Relaxed surfaces of MgRuGa (Cmcm)

Miller indices refer to the conventional cell with roughly a = 4.4 Å, b = 9.7 Å, c = 4.5 Å. A slab's termination, or an adsorbate's site, needn't be the most stable one. Unless it was free, the lattice is the bulk crystal's, which may come from another functional.

A (010) slab (4 Ga, 4 Mg and 4 Ru atoms), relaxed in r2SCAN:
12
Lattice="4.3968 0 0 0 4.4787 0 0 0 22.3382" pbc="T T F"
Mg 0 3.359 7.271
Ga 2.198 1.12 7.657
Ru 0 1.12 8.762
Ru 2.198 3.359 8.861
Ga 0 3.359 10.024
Mg 2.198 1.12 10.367
Mg 2.198 3.359 11.971
Ga 0 1.12 12.314
Ru 2.198 1.12 13.477
Ru 0 3.359 13.576
Ga 2.198 3.359 14.681
Mg 0 1.12 15.067

A (010) slab with CO added as an adsorbate (1 C, 8 Ga, 8 Mg, 1 O and 8 Ru atoms), relaxed in r2SCAN with the first 12 atoms held:
26
Lattice="4.3968 4.4787 0 -4.3968 4.4787 0 0 0 22.3382" pbc="T T F"
Mg 0 3.359 6.021
Mg 0 7.838 6.021
Ga -2.198 5.598 6.407
Ga 2.198 5.598 6.407
Ru 0 1.12 7.512
Ru 0 5.598 7.512
Ru -2.198 3.359 7.611
Ru 2.198 3.359 7.611
Ga 0 3.359 8.774
Ga 0 7.838 8.774
Mg -2.198 5.598 9.117
Mg 2.198 5.598 9.117
Mg -2.066 3.359 10.742
Mg 2.066 3.359 10.742
Ga 0 1.21 11.073
Ga 0 5.507 11.074
Ru 0 7.837 12.078
Ru -2.199 5.599 12.271
Ru 2.199 5.599 12.271
Ru 0 3.359 12.933
Ga -2.406 3.36 13.445
Ga 2.406 3.36 13.445
Mg 0 0.896 13.872
Mg 0 5.823 13.874
C 0 3.366 14.748
O 0 3.376 15.929

A (010) slab with CO added as an adsorbate (1 C, 8 Ga, 8 Mg, 1 O and 8 Ru atoms), relaxed in r2SCAN with the first 12 atoms held:
26
Lattice="4.3968 4.4787 0 -4.3968 4.4787 0 0 0 22.3382" pbc="T T F"
Mg 0 3.359 6.021
Mg 0 7.838 6.021
Ga -2.198 5.598 6.407
Ga 2.198 5.598 6.407
Ru 0 1.12 7.512
Ru 0 5.598 7.512
Ru -2.198 3.359 7.611
Ru 2.198 3.359 7.611
Ga 0 3.359 8.774
Ga 0 7.838 8.774
Mg -2.198 5.598 9.117
Mg 2.198 5.598 9.117
Mg 2.199 3.316 10.756
Mg -2.198 3.402 10.756
Ga 0.071 1.12 11.111
Ga -0.069 5.598 11.112
Ru 2.2 5.598 12.131
Ru 0.001 3.359 12.361
Ru 0.001 7.838 12.361
Ru -2.197 5.598 12.786
Ga -2.198 3.164 13.49
Ga 2.199 3.553 13.491
Mg -0.21 1.12 13.91
Mg 0.215 5.598 13.912
C -2.188 5.598 14.615
O -2.173 5.599 15.802

A (010) slab (8 Ga, 8 Mg and 8 Ru atoms), relaxed in r2SCAN with the first 12 atoms held:
24
Lattice="4.3968 4.4787 0 -4.3968 4.4787 0 0 0 22.3382" pbc="T T F"
Mg 0 3.359 6.021
Mg 0 7.838 6.021
Ga -2.198 5.598 6.407
Ga 2.198 5.598 6.407
Ru 0 1.12 7.512
Ru 0 5.598 7.512
Ru -2.198 3.359 7.611
Ru 2.198 3.359 7.611
Ga 0 3.359 8.774
Ga 0 7.838 8.774
Mg -2.198 5.598 9.117
Mg 2.198 5.598 9.117
Mg -2.199 3.359 10.738
Mg 2.199 3.359 10.738
Ga 0 1.119 11.093
Ga 0 5.598 11.094
Ru -2.199 5.599 12.251
Ru 2.199 5.599 12.251
Ru 0 3.359 12.35
Ru 0 7.837 12.352
Ga -2.198 3.36 13.454
Ga 2.198 3.36 13.454
Mg 0 1.12 13.845
Mg 0 5.598 13.846
